Relaxed structures from a DFT study of CH3 adsorbed on Si-terminated hexagonal MoSi2(10-11)

They can include metastable forms and reference structures, such as a clean host or a free molecule. Learned potentials proposed many of the starting structures, and made any amorphous part.

A slab (CH3Mo18Si42), relaxed in rev-vdW-DF2 with the first 27 atoms held:
64
Lattice="10.3614 0 0 -1.1248 10.3002 0 0 0 22.5" pbc="T T F"
Si 4.466 0.665 6
Si 9.451 2.389 6.018
Si 7.545 4.098 6
Si 2.169 5.822 6.018
Si 0.262 7.532 6
Si 5.248 9.255 6.018
Si 1.502 1.751 6.596
Si 4.58 5.184 6.596
Si 7.659 8.617 6.596
Si 7.383 1.099 7.139
Mo 5.476 2.832 7.148
Si 0.1 4.532 7.139
Mo 8.555 6.265 7.148
Si 3.179 7.965 7.139
Mo 1.273 9.699 7.148
Mo 9.818 0.487 7.717
Mo 2.536 3.92 7.717
Mo 5.614 7.354 7.717
Si 3.408 1.566 8.296
Mo 8.417 3.292 8.287
Si 6.487 4.999 8.296
Mo 1.134 6.726 8.287
Si -0.796 8.433 8.296
Mo 4.213 10.159 8.287
Si 0.491 2.657 8.839
Si 3.57 6.09 8.839
Si 6.649 9.524 8.839
Si 1.391 0.373 9.386
Si 6.375 2.109 9.426
Si 4.464 3.804 9.378
Si 9.444 5.55 9.418
Si 7.543 7.239 9.374
Si 2.156 8.95 9.424
Si 8.767 1.471 10.068
Si 1.482 4.909 10.063
Si 4.572 8.341 10.079
Si 4.303 0.806 10.502
Mo 5.424 5.99 10.479
Mo 8.498 9.419 10.479
Mo 2.328 2.546 10.563
Si 7.347 4.273 10.575
Si 0.077 7.696 10.59
Mo 9.751 3.638 11.139
Mo 6.716 0.187 11.186
Mo 2.507 7.054 11.181
Mo 5.28 3.044 11.613
Mo 8.345 6.483 11.605
Mo 1.065 9.898 11.624
Si 0.28 1.261 11.8
Si 3.387 4.691 11.829
Si 6.478 8.138 11.828
Si 7.684 2.412 12.22
Si 0.37 5.811 12.238
Si 3.486 9.241 12.228
Si 3.537 1.507 12.712
Si 8.805 0.014 12.844
Si 1.365 3.566 12.781
Si 6.329 5.168 12.822
Si 4.578 6.859 12.835
Si 9.378 8.584 12.816
C 1.393 3.117 14.625
H 1.084 2.077 14.805
H 2.39 3.279 15.061
H 0.678 3.788 15.127

A slab (CH3Mo18Si42), relaxed in rev-vdW-DF2 with the first 27 atoms held:
64
Lattice="10.3614 0 0 -1.1248 10.3002 0 0 0 22.5" pbc="T T F"
Si 4.466 0.665 6
Si 9.451 2.389 6.018
Si 7.545 4.098 6
Si 2.169 5.822 6.018
Si 0.262 7.532 6
Si 5.248 9.255 6.018
Si 1.502 1.751 6.596
Si 4.58 5.184 6.596
Si 7.659 8.617 6.596
Si 7.383 1.099 7.139
Mo 5.476 2.832 7.148
Si 0.1 4.532 7.139
Mo 8.555 6.265 7.148
Si 3.179 7.965 7.139
Mo 1.273 9.699 7.148
Mo 9.818 0.487 7.717
Mo 2.536 3.92 7.717
Mo 5.614 7.354 7.717
Si 3.408 1.566 8.296
Mo 8.417 3.292 8.287
Si 6.487 4.999 8.296
Mo 1.134 6.726 8.287
Si -0.796 8.433 8.296
Mo 4.213 10.159 8.287
Si 0.491 2.657 8.839
Si 3.57 6.09 8.839
Si 6.649 9.524 8.839
Si 1.388 0.372 9.371
Si 6.37 2.106 9.418
Si 4.472 3.805 9.373
Si 9.438 5.538 9.431
Si 7.554 7.242 9.376
Si 2.156 8.969 9.423
Si 8.77 1.482 10.084
Si 1.478 4.91 10.065
Si 4.558 8.341 10.075
Mo 2.34 2.557 10.48
Mo 5.453 5.987 10.508
Mo 8.5 9.425 10.476
Si 4.263 0.823 10.57
Si 7.348 4.272 10.613
Si 0.06 7.7 10.591
Mo 2.498 7.054 11.15
Mo 6.694 0.199 11.168
Mo 9.781 3.62 11.169
Mo 5.239 3.027 11.608
Mo 8.369 6.513 11.627
Mo 1.056 9.919 11.604
Si 0.32 1.28 11.836
Si 3.331 4.692 11.838
Si 6.448 8.154 11.801
Si 7.656 2.39 12.219
Si 0.414 5.816 12.217
Si 3.448 9.277 12.235
Si 8.749 0.013 12.822
Si 3.213 1.714 12.819
Si 4.476 6.93 12.834
Si 9.399 8.66 12.815
Si 1.482 3.439 12.856
Si 5.864 5.027 12.932
H 8.055 6.322 13.746
C 7.355 5.486 14.048
H 7.967 4.599 14.259
H 6.946 5.888 14.989

A slab (CH3Mo18Si42), relaxed in rev-vdW-DF2 with the first 27 atoms held:
64
Lattice="10.3614 0 0 -1.1248 10.3002 0 0 0 22.5" pbc="T T F"
Si 4.466 0.665 6
Si 9.451 2.389 6.018
Si 7.545 4.098 6
Si 2.169 5.822 6.018
Si 0.262 7.532 6
Si 5.248 9.255 6.018
Si 1.502 1.751 6.596
Si 4.58 5.184 6.596
Si 7.659 8.617 6.596
Si 7.383 1.099 7.139
Mo 5.476 2.832 7.148
Si 0.1 4.532 7.139
Mo 8.555 6.265 7.148
Si 3.179 7.965 7.139
Mo 1.273 9.699 7.148
Mo 9.818 0.487 7.717
Mo 2.536 3.92 7.717
Mo 5.614 7.354 7.717
Si 3.408 1.566 8.296
Mo 8.417 3.292 8.287
Si 6.487 4.999 8.296
Mo 1.134 6.726 8.287
Si -0.796 8.433 8.296
Mo 4.213 10.159 8.287
Si 0.491 2.657 8.839
Si 3.57 6.09 8.839
Si 6.649 9.524 8.839
Si 1.386 0.373 9.372
Si 6.36 2.107 9.44
Si 4.469 3.808 9.365
Si 9.432 5.542 9.421
Si 7.544 7.233 9.376
Si 2.159 8.975 9.43
Si 8.761 1.49 10.117
Si 1.48 4.917 10.074
Si 4.563 8.354 10.088
Mo 2.333 2.558 10.478
Mo 5.424 5.992 10.467
Mo 8.497 9.42 10.465
Si 4.273 0.85 10.583
Si 0.069 7.706 10.588
Si 7.352 4.226 10.661
Mo 9.805 3.649 11.13
Mo 6.708 0.196 11.201
Mo 2.501 7.067 11.18
Mo 5.235 3.067 11.591
Mo 8.338 6.478 11.617
Mo 1.047 9.925 11.611
Si 0.298 1.289 11.846
Si 3.38 4.717 11.806
Si 6.474 8.135 11.825
Si 0.386 5.834 12.222
Si 3.45 9.302 12.236
Si 7.603 2.397 12.449
Si 3.231 1.731 12.83
Si 1.482 3.448 12.818
Si 6.236 5.175 12.809
Si 4.543 6.893 12.812
Si 9.392 8.593 12.814
Si 7.656 10.271 12.79
C 8.04 2.749 14.284
H 8.073 3.836 14.447
H 9.006 2.317 14.576
H 7.239 2.32 14.908
